Relaxed surfaces of Sc2GeSe4 (Fd-3m)

Miller indices refer to the conventional cell with roughly a = 11.4 Å. A slab's termination, or an adsorbate's site, needn't be the most stable one. Unless it was free, the lattice is the bulk crystal's, which may come from another functional.

A (310) slab (12 Ge, 24 Sc and 48 Se atoms), relaxed in r2SCAN+rVV10 with the first 34 atoms held:
84
Lattice="11.2532 0 0 0 17.7929 0 0 0 25.7154" pbc="T T F"
Se 2.703 3.698 11.009
Se 2.924 12.595 11.009
Se 8.55 3.419 11.148
Sc 0 3.559 11.078
Se 8.329 12.315 11.148
Sc 5.627 12.455 11.078
Se 0.11 6.158 11.828
Se 5.516 15.054 11.828
Ge 4.22 1.779 11.968
Sc 2.813 6.228 11.968
Ge 1.407 10.676 11.968
Sc 2.813 15.124 11.968
Se 5.516 6.297 12.108
Se 0.11 15.194 12.108
Se 8.55 0.14 12.788
Se 8.329 9.036 12.788
Sc 0 0 12.858
Se 2.924 8.757 12.928
Sc 5.627 8.896 12.858
Se 2.703 17.653 12.928
Se 11.143 2.599 13.608
Se 5.737 11.496 13.608
Sc 8.44 2.669 13.747
Ge 9.847 7.117 13.747
Sc 8.44 11.565 13.747
Ge 7.033 16.014 13.747
Se 5.737 2.739 13.887
Se 11.143 11.635 13.887
Sc 5.627 5.338 14.637
Se 2.924 5.478 14.567
Sc 0 14.234 14.637
Se 2.703 14.374 14.567
Se 8.329 5.198 14.707
Se 8.55 14.095 14.707
Se 8.816 10.738 7.428
Se 2.539 10.816 7.586
Se 5.078 5.39 7.897
Sc 11.193 11.159 8.08
Se 0.265 13.696 8.208
Ge 4.152 8.91 8.26
Se 0.149 4.607 8.487
Se 5.486 13.523 8.533
Sc 2.876 13.255 8.56
Sc 2.739 4.987 8.731
Se 8.321 16.374 9.025
Se 8.347 7.269 9.237
Se 2.975 15.989 9.344
Sc 10.915 7.004 9.463
Se 2.433 7.438 9.503
Sc 5.749 16.001 9.452
Sc 8.279 9.899 9.74
Ge 6.679 5.375 9.808
Se 5.742 0.861 10.007
Ge 9.787 14.418 10.042
Se 10.932 9.654 10.196
Ge 2.395 0.42 10.254
Sc 8.319 0.861 10.343
Se 11.199 0.912 10.284
Se 5.549 9.851 10.26
Sc 2.692 8.036 15.372
Se 5.572 7.984 15.431
Ge 8.021 8.477 15.461
Se 11.176 16.838 15.455
Se 5.305 17.036 15.519
Se 0.115 8.035 15.708
Ge 4.161 12.271 15.673
Ge 1.053 3.522 15.907
Sc 2.653 16.79 15.976
Se 8.06 1.458 16.212
Sc 5.288 1.893 16.252
Sc 0.122 10.689 16.263
Se 8.602 10.701 16.372
Se 2.721 1.628 16.478
Se 2.695 10.315 16.691
Sc 8.365 3.91 16.984
Se 5.776 4.289 17.228
Se 11.112 13.167 17.183
Sc 8.502 13.434 17.156
Se 5.892 12.994 17.507
Ge 9.778 17.779 17.455
Sc 5.566 15.53 17.635
Se 10.704 3.506 17.818
Se 8.166 15.874 18.129
Se 3.19 15.951 18.287

A (311) slab (16 Ge, 32 Sc and 64 Se atoms), relaxed in r2SCAN+rVV10 with the first 46 atoms held:
112
Lattice="13.7823 0 0 4.5941 15.2369 0 0 0 28.4719" pbc="T T F"
Se 5.923 0.292 11.658
Se 8.22 7.91 11.658
Se 6.981 4.128 11.858
Se 9.278 11.747 11.858
Ge 3.446 1.039 12.115
Ge 5.743 8.657 12.115
Sc 8.04 1.731 12.539
Sc 2.297 5.541 12.539
Sc 9.188 5.541 12.539
Sc 10.337 9.35 12.539
Sc 4.594 13.159 12.539
Sc 11.485 13.159 12.539
Ge 12.634 2.424 12.964
Ge 14.931 10.043 12.964
Se 11.395 6.953 13.221
Se 13.692 14.572 13.221
Se 10.156 3.171 13.421
Se 12.453 10.789 13.421
Se 3.446 3.28 13.488
Se 4.504 6.79 13.488
Se 5.743 10.898 13.488
Se 6.801 14.408 13.488
Sc 5.743 4.502 14.236
Sc 8.04 12.12 14.236
Se 6.981 2.214 14.984
Se 8.04 5.724 14.984
Se 9.278 9.832 14.984
Se 10.337 13.342 14.984
Se 15.111 5.833 15.051
Se 17.408 13.451 15.051
Se 13.872 2.051 15.251
Se 16.17 9.669 15.251
Ge 12.634 6.58 15.508
Ge 14.931 14.198 15.508
Sc 2.297 3.463 15.932
Sc 9.188 3.463 15.932
Sc 3.446 7.272 15.932
Sc 4.594 11.081 15.932
Sc 11.485 11.081 15.932
Sc 5.743 14.891 15.932
Ge 5.743 0.346 16.357
Ge 8.04 7.965 16.357
Se 4.504 4.875 16.614
Se 6.801 12.494 16.614
Se 3.265 1.093 16.814
Se 5.562 8.712 16.814
Sc 6.229 8.131 7.813
Se 8.336 9.384 7.763
Se 6.55 2.156 7.932
Se 7.226 5.914 8.292
Se 13.76 6.192 8.449
Se 9.341 13.861 8.359
Se 16.183 13.893 8.446
Ge 12.553 10.787 8.534
Se 12.668 2.398 8.58
Ge 10.259 3.012 8.56
Se 14.907 10.079 8.551
Se 4.328 9.063 9.228
Sc 9.208 7.468 9.276
Sc 17.044 11.615 9.326
Sc 11.379 15.198 9.253
Ge 5.833 3.923 9.372
Sc 15.742 7.618 9.36
Ge 8.235 12.071 9.415
Sc 13.647 0.072 9.489
Sc 14.722 3.89 9.493
Se 2.075 1.511 9.917
Se 3.141 5.341 10.026
Se 11.388 8.914 10.049
Se 5.547 12.883 10.021
Se 9.216 1.259 10.14
Se 10.369 5.196 10.094
Se 12.669 12.871 10.075
Sc 12.561 6.6 10.779
Sc 14.907 14.185 10.772
Se 16.154 11.943 11.709
Se 12.521 0.114 11.803
Se 13.772 4.435 11.823
Se 14.814 7.792 11.756
Se 13.793 12.187 16.648
Se 10.45 1.271 16.669
Se 12.751 8.83 16.716
Se 11.41 4.679 16.763
Sc 12.658 2.437 17.7
Sc 15.004 10.022 17.693
Se 13.755 0.127 18.332
Se 14.895 3.751 18.397
Se 2.395 7.708 18.423
Se 10.641 11.281 18.446
Se 17.196 11.426 18.378
Se 8.235 3.739 18.451
Se 11.708 15.112 18.554
Sc 9.324 1.313 18.983
Sc 12.843 12.732 18.979
Ge 5.548 4.551 19.056
Sc 10.521 5.007 19.145
Sc 11.823 9.004 19.112
Ge 7.95 12.699 19.099
Sc 2.404 1.424 19.219
Se 9.454 7.559 19.244
Sc 4.575 9.154 19.196
Ge 15.012 5.835 19.938
Se 12.657 6.543 19.921
Ge 17.306 13.61 19.912
Se 14.896 14.224 19.892
Se 11.381 2.729 20.026
Se 13.804 10.43 20.023
Se 4.441 2.762 20.113
Se 6.557 10.708 20.18
Se 7.232 14.466 20.54
Se 5.447 7.238 20.709
Sc 7.553 8.492 20.659

A (111) slab (12 Ge, 24 Sc and 48 Se atoms), relaxed in r2SCAN+rVV10 with the first 34 atoms held:
84
Lattice="7.9572 0 0 0 13.7823 0 0 0 34.3912" pbc="T T F"
Ge 5.968 3.446 13.135
Ge 1.989 10.337 13.135
Sc 1.989 5.743 13.947
Sc 5.968 12.634 13.947
Ge 1.989 1.149 14.759
Ge 5.968 8.04 14.759
Se 1.989 3.626 15.635
Se 0.156 6.801 15.635
Se 3.822 6.801 15.635
Se 5.968 10.517 15.635
Se 4.135 13.692 15.635
Se 7.801 13.692 15.635
Se 5.968 3.446 15.763
Se 1.989 10.337 15.763
Sc 5.968 1.149 17.196
Sc 0 4.594 17.196
Sc 3.979 4.594 17.196
Sc 1.989 8.04 17.196
Sc 0 11.485 17.196
Sc 3.979 11.485 17.196
Se 1.989 5.743 18.629
Se 5.968 12.634 18.629
Se 4.135 2.387 18.756
Se 7.801 2.387 18.756
Se 5.968 5.562 18.756
Se 0.156 9.278 18.756
Se 3.822 9.278 18.756
Se 1.989 12.453 18.756
Ge 1.989 1.149 19.632
Ge 5.968 8.04 19.632
Sc 5.968 3.446 20.444
Sc 1.989 10.337 20.444
Ge 1.989 5.743 21.256
Ge 5.968 12.634 21.256
Ge 5.968 3.676 8.093
Ge 1.989 10.134 8.138
Sc 1.989 1.204 8.238
Se 1.989 5.708 9.229
Se 5.968 5.741 9.237
Se 0.013 9.154 9.205
Se 3.965 9.154 9.205
Se 1.989 12.693 9.189
Se 5.968 12.671 9.214
Se 0.006 2.329 9.26
Se 3.972 2.329 9.26
Sc 0.075 6.905 10.638
Sc 3.904 6.905 10.638
Sc 5.968 10.344 10.559
Sc 1.989 3.623 10.82
Sc 4.085 13.676 10.772
Sc 7.851 13.676 10.772
Se 5.968 8.039 12.046
Se 1.989 1.152 12.086
Se 5.968 0.963 12.308
Se 0.129 4.726 12.326
Se 3.849 4.726 12.326
Se 1.989 7.857 12.317
Se 4.167 11.532 12.288
Se 7.769 11.532 12.288
Se 5.968 1.334 22.083
Se 4.167 4.547 22.103
Se 7.769 4.547 22.103
Se 1.989 8.223 22.074
Se 0.129 11.353 22.065
Se 3.849 11.353 22.065
Se 1.989 1.145 22.305
Se 5.968 8.04 22.345
Sc 4.085 2.403 23.619
Sc 7.851 2.403 23.619
Sc 1.989 12.456 23.571
Sc 5.968 5.736 23.833
Sc 0.075 9.175 23.753
Sc 3.904 9.175 23.753
Se 0.006 13.751 25.131
Se 3.972 13.751 25.131
Se 1.989 3.386 25.202
Se 5.968 3.408 25.177
Se 0.013 6.926 25.187
Se 3.965 6.926 25.187
Se 5.968 10.339 25.154
Se 1.989 10.372 25.162
Sc 1.989 1.093 26.153
Ge 1.989 5.945 26.253
Ge 5.968 12.403 26.298

A (100) slab (12 Ge, 24 Sc and 48 Se atoms), relaxed in r2SCAN+rVV10 with the first 30 atoms held:
84
Lattice="7.9572 0 0 0 15.9145 0 0 0 31.7798" pbc="T T F"
Ge 3.979 5.968 13.077
Ge 3.979 13.925 13.077
Se 1.833 1.989 14.373
Se 6.124 1.989 14.373
Se 1.833 9.947 14.373
Se 6.124 9.947 14.373
Sc 0 0 14.483
Sc 0 3.979 14.483
Sc 0 7.957 14.483
Sc 0 11.936 14.483
Se 1.833 5.968 14.594
Se 6.124 5.968 14.594
Se 1.833 13.925 14.594
Se 6.124 13.925 14.594
Ge 3.979 1.989 15.89
Ge 3.979 9.947 15.89
Se 0 4.135 17.186
Se 0 7.801 17.186
Se 0 12.092 17.186
Se 0 15.758 17.186
Sc 1.989 5.968 17.297
Sc 5.968 5.968 17.297
Sc 1.989 13.925 17.297
Sc 5.968 13.925 17.297
Se 3.979 4.135 17.407
Se 3.979 7.801 17.407
Se 3.979 12.092 17.407
Se 3.979 15.758 17.407
Ge 0 1.989 18.703
Ge 0 9.947 18.703
Se 2.228 5.839 8.574
Se 5.725 5.838 8.569
Se 2.212 13.956 8.626
Se 5.749 13.959 8.634
Se 2.172 9.852 8.915
Se 5.782 9.853 8.915
Se 2.129 1.942 8.973
Se 5.824 1.943 8.973
Ge 0 8.522 8.981
Sc 3.976 3.828 9.131
Sc 3.977 7.7 9.148
Sc 3.981 12.162 9.069
Sc 3.977 0.041 9.151
Ge 7.953 5.803 9.935
Ge 0.003 13.943 10.062
Sc 1.907 1.969 11.604
Sc 6.045 1.968 11.604
Se 7.956 8.111 11.646
Se 3.977 11.738 11.621
Se 3.976 3.75 11.727
Se 3.977 8.169 11.702
Sc 1.949 9.987 11.665
Sc 6.006 9.988 11.666
Se 7.956 11.821 11.75
Se 7.955 0.082 11.776
Se 3.976 0.198 11.753
Se 7.954 3.854 11.769
Se 2.089 5.973 20.025
Se 2.137 13.925 20.031
Se 5.855 13.924 20.02
Se 2.204 2.003 20.107
Se 5.77 2.025 20.069
Sc 3.939 4.057 20.08
Se 5.861 5.972 20.078
Sc 3.939 7.884 20.086
Se 2.203 9.938 20.11
Se 5.772 9.916 20.071
Sc 4.001 11.996 20.208
Sc 4.001 15.859 20.199
Ge 0.021 13.926 21.653
Ge 0.104 5.969 22.101
Sc 6.084 1.965 22.646
Sc 1.929 1.91 22.677
Ge 5.433 5.969 22.694
Sc 1.929 10.028 22.682
Sc 6.087 9.973 22.651
Se 4.095 3.905 22.831
Se 4.096 8.035 22.833
Se 4.031 0.309 22.874
Se 4.032 11.628 22.879
Se 0.03 0.2 23.098
Se 0.03 11.738 23.104
Se 0.099 3.691 23.37
Se 0.1 8.247 23.374
